Relaxed crystal structures

NiAu2ZrO4 (P4/mmm), relaxed in r2SCAN+U:
{"group": "P4/mmm", "cell": {"a": 5.464, "c": 6.699}, "sites": [["Ni", "2g", 0, 0, 0.3097], ["Au", "4j", 0.2537, 0.2537, 0], ["Zr", "2e", 0, 0.5, 0.5], ["O", "8r", 0.2411, 0.2411, 0.3177]]}

NiAu2ZrO4 (C2/m), relaxed in r2SCAN+U:
{"group": "C2/m", "cell": {"a": 12.503, "b": 3.239, "c": 5.395, "beta": 99.12}, "sites": [["Ni", "2a", 0, 0, 0], ["Zr", "2d", 0, 0.5, 0.5], ["Au", "4i", 0.2535, 0, 0.7544], ["O", "4i", 0.0855, 0, 0.6911], ["O", "4i", 0.5816, 0, 0.1914]]}

NiAu2ZrO4 (Pm), relaxed in r2SCAN+U:
{"group": "Pm", "cell": {"a": 4.959, "b": 3.175, "c": 65.967, "beta": 89.36}, "sites": [["Zr", "1a", 0, 0, 0], ["Zr", "1b", 0.4962, 0.5, 0.0368], ["Zr", "1a", -0.0126, 0, 0.0737], ["Zr", "1b", 0.4832, 0.5, 0.1106], ["Zr", "1a", -0.0237, 0, 0.1476], ["Zr", "1b", 0.472, 0.5, 0.1845], ["Zr", "1a", -0.0346, 0, 0.2215], ["Zr", "1b", 0.4604, 0.5, 0.2584], ["Zr", "1a", -0.0459, 0, 0.2953], ["Zr", "1b", 0.4433, 0.5, 0.332], ["O", "1b", 0.8099, 0.5, 0.0157], ["O", "1a", 0.3067, 0, 0.022], ["O", "1a", 0.6791, 0, 0.0521], ["O", "1b", 0.1804, 0.5, 0.0593], ["O", "1b", 0.7938, 0.5, 0.0888], ["O", "1a", 0.2911, 0, 0.0964], ["O", "1a", 0.6722, 0, 0.1257], ["O", "1b", 0.1725, 0.5, 0.1334], ["O", "1b", 0.7823, 0.5, 0.1626], ["O", "1a", 0.2799, 0, 0.1703], ["O", "1a", 0.6616, 0, 0.1996], ["O", "1b", 0.1616, 0.5, 0.2072], ["O", "1b", 0.7728, 0.5, 0.2366], ["O", "1a", 0.271, 0, 0.2441], ["O", "1a", 0.6487, 0, 0.2737], ["O", "1b", 0.1483, 0.5, 0.2808], ["O", "1b", 0.7753, 0.5, 0.3112], ["O", "1a", 0.275, 0, 0.3169], ["O", "1a", 0.6178, 0, 0.3503], ["O", "1b", 0.153, 0.5, 0.3542], ["Ni", "1a", 0.2992, 0, 0.3707], ["Ni", "1b", 0.8087, 0.5, 0.3698], ["O", "1a", -0.0444, 0, 0.3853], ["O", "1b", 0.4631, 0.5, 0.3853], ["Au", "1a", -0.0457, 0, 0.4154], ["Au", "1b", 0.4594, 0.5, 0.4154], ["O", "1a", -0.0533, 0, 0.4456], ["O", "1b", 0.4466, 0.5, 0.4456], ["Ni", "1a", 0.2808, 0, 0.4608], ["Ni", "1b", 0.781, 0.5, 0.4608], ["O", "1a", 0.6156, 0, 0.4759], ["O", "1b", 0.1153, 0.5, 0.4759], ["Au", "1a", 0.6055, 0, 0.5061], ["Au", "1b", 0.1056, 0.5, 0.5061], ["O", "1a", 0.6063, 0, 0.5364], ["O", "1b", 0.1063, 0.5, 0.5364], ["Ni", "1a", 0.2681, 0, 0.5515], ["Ni", "1b", 0.7681, 0.5, 0.5515], ["O", "1a", -0.0702, 0, 0.5667], ["O", "1b", 0.4298, 0.5, 0.5667], ["Au", "1a", -0.0695, 0, 0.5969], ["Au", "1b", 0.4305, 0.5, 0.5969], ["O", "1a", -0.0794, 0, 0.6272], ["O", "1b", 0.4204, 0.5, 0.6272], ["Ni", "1a", 0.2544, 0, 0.6423], ["Ni", "1b", 0.7544, 0.5, 0.6423], ["O", "1a", 0.5882, 0, 0.6574], ["O", "1b", 0.0884, 0.5, 0.6574], ["Au", "1a", 0.5791, 0, 0.6877], ["Au", "1b", 0.079, 0.5, 0.6877], ["O", "1a", 0.5822, 0, 0.718], ["O", "1b", 0.0817, 0.5, 0.718], ["Ni", "1a", 0.2473, 0, 0.7331], ["Ni", "1b", 0.7473, 0.5, 0.7331], ["O", "1a", -0.0873, 0, 0.7479], ["O", "1b", 0.4135, 0.5, 0.7479], ["Au", "1a", -0.0765, 0, 0.7798], ["Au", "1b", 0.4239, 0.5, 0.7798], ["Au", "1a", 0.2666, 0, 0.8137], ["Au", "1b", 0.7668, 0.5, 0.8137], ["Au", "1a", 0.6168, 0, 0.8481], ["Au", "1b", 0.1166, 0.5, 0.8481], ["Au", "1a", -0.0338, 0, 0.8825], ["Au", "1b", 0.4667, 0.5, 0.8824], ["Au", "1a", 0.3172, 0, 0.9168], ["Au", "1b", 0.8175, 0.5, 0.9169], ["Au", "1a", 0.6708, 0, 0.9505], ["Au", "1b", 0.1745, 0.5, 0.9508], ["O", "1a", 0.6539, 0, 0.9807], ["O", "1b", 0.14, 0.5, 0.9831]]}

NiAu2ZrO4 (C2/c), relaxed in r2SCAN+U:
{"group": "C2/c", "cell": {"a": 12.93, "b": 6.315, "c": 5.501, "beta": 107}, "sites": [["Ni", "4e", 0, 0.124, 0.25], ["Zr", "4e", 0, 0.6476, 0.25], ["Au", "8f", 0.2501, 0.1184, 0.7435], ["O", "8f", 0.0848, 0.1184, 0.6337], ["O", "8f", 0.0829, 0.6192, 0.6417]]}

NiAu2ZrO4 (Pm), relaxed in r2SCAN+U:
{"group": "Pm", "cell": {"a": 5.037, "b": 3.172, "c": 65.336, "beta": 90.53}, "sites": [["Au", "1b", 0.73, 0.5, 0.001], ["Au", "1b", 0.2287, 0.5, 0.001], ["O", "1a", 0.7408, 0, 0.021], ["O", "1b", 0.2068, 0.5, 0.0317], ["O", "1a", 0.7361, 0, -0.019], ["O", "1b", 0.1995, 0.5, -0.0297], ["Zr", "1a", 0.0242, 0, 0.0469], ["Zr", "1b", 0.5249, 0.5, 0.0836], ["Zr", "1a", 0.0332, 0, 0.1206], ["Zr", "1b", 0.5346, 0.5, 0.1574], ["Zr", "1a", 0.0498, 0, 0.194], ["Zr", "1a", 0.0132, 0, -0.0449], ["Zr", "1b", 0.5052, 0.5, -0.0816], ["Zr", "1a", 0.0045, 0, -0.1186], ["Zr", "1b", 0.4971, 0.5, -0.1554], ["Zr", "1a", 0.0033, 0, -0.192], ["O", "1b", 0.8217, 0.5, 0.0602], ["O", "1a", 0.3294, 0, 0.0684], ["O", "1a", 0.7198, 0, 0.0976], ["O", "1b", 0.2173, 0.5, 0.105], ["O", "1b", 0.8417, 0.5, 0.1348], ["O", "1a", 0.3453, 0, 0.1417], ["O", "1a", 0.7165, 0, 0.1722], ["O", "1b", 0.2154, 0.5, 0.1778], ["O", "1b", 0.8705, 0.5, 0.2112], ["O", "1a", 0.3363, 0, 0.2155], ["O", "1b", 0.8075, 0.5, -0.0582], ["O", "1a", 0.3133, 0, -0.0664], ["O", "1a", 0.6966, 0, -0.0956], ["O", "1b", 0.1923, 0.5, -0.103], ["O", "1b", 0.8096, 0.5, -0.1328], ["O", "1a", 0.3115, 0, -0.1397], ["O", "1a", 0.6756, 0, -0.1702], ["O", "1b", 0.1731, 0.5, -0.1759], ["O", "1b", 0.8199, 0.5, -0.2092], ["O", "1a", 0.2849, 0, -0.2135], ["Ni", "1b", 0.187, 0.5, 0.2327], ["Ni", "1a", 0.6757, 0, 0.2317], ["Ni", "1b", 0.1319, 0.5, -0.2307], ["Ni", "1a", 0.6208, 0, -0.2297], ["O", "1b", 0.5309, 0.5, 0.2471], ["O", "1a", 1.0194, 0, 0.247], ["O", "1b", 0.4728, 0.5, -0.2451], ["O", "1a", 0.9615, 0, -0.245], ["Au", "1a", 1.0243, 0, 0.2774], ["Au", "1b", 0.531, 0.5, 0.2775], ["O", "1a", 1.0366, 0, 0.3079], ["O", "1b", 0.5363, 0.5, 0.308], ["Ni", "1a", 0.7031, 0, 0.3231], ["Ni", "1b", 0.2031, 0.5, 0.3231], ["O", "1a", 0.3694, 0, 0.3382], ["O", "1b", 0.8694, 0.5, 0.3382], ["Au", "1a", 0.3769, 0, 0.3687], ["Au", "1b", 0.877, 0.5, 0.3687], ["O", "1a", 0.3745, 0, 0.3993], ["O", "1b", 0.8746, 0.5, 0.3993], ["Ni", "1a", 0.708, 0, 0.4144], ["Ni", "1b", 0.208, 0.5, 0.4144], ["O", "1a", 1.0412, 0, 0.4292], ["O", "1b", 0.5411, 0.5, 0.4292], ["Au", "1a", 1.0319, 0, 0.4613], ["Au", "1b", 0.5318, 0.5, 0.4613], ["Au", "1a", 0.6893, 0, 0.4953], ["Au", "1b", 0.1893, 0.5, 0.4953], ["Au", "1a", 0.3423, 0, 0.5296], ["Au", "1b", 0.8423, 0.5, 0.5296], ["Au", "1a", 0.9959, 0, 0.5638], ["Au", "1b", 0.4959, 0.5, 0.5638], ["Au", "1a", 0.6489, 0, 0.5981], ["Au", "1b", 0.1489, 0.5, 0.5981], ["Au", "1a", 0.3061, 0, 0.6321], ["Au", "1b", 0.8062, 0.5, 0.6321], ["O", "1a", 0.2969, 0, 0.6641], ["O", "1b", 0.797, 0.5, 0.6642], ["Ni", "1a", 0.6312, 0, 0.6789], ["Ni", "1b", 0.1312, 0.5, 0.6789], ["O", "1a", 0.9656, 0, 0.6941], ["O", "1b", 0.4654, 0.5, 0.694], ["Au", "1a", 0.9593, 0, 0.7246], ["Au", "1b", 0.4661, 0.5, 0.7245]]}

Au2O (Pn-3m), relaxed in r2SCAN+U:
{"group": "Pn-3m", "origin": 2, "cell": {"a": 4.728}, "sites": [["Au", "4b", 0, 0, 0], ["O", "2a", 0.25, 0.25, 0.25]]}

NiAu2ZrO4 (P-1), relaxed in r2SCAN+U:
{"group": "P-1", "cell": {"a": 5.502, "b": 6.315, "c": 6.432, "alpha": 89.72, "beta": 73.09, "gamma": 89.28}, "sites": [["Ni", "2i", 0.2502, 0.1228, 0.4993], ["Au", "2i", 0.2492, 0.8819, 0.0077], ["Au", "2i", 0.2573, 0.3778, 0.9977], ["Zr", "2i", 0.2365, 0.6457, 0.5353], ["O", "2i", 0.1363, 0.8724, 0.3386], ["O", "2i", 0.1532, 0.3867, 0.3324], ["O", "2i", 0.3711, 0.3729, 0.6628], ["O", "2i", 0.3682, 0.889, 0.6756]]}
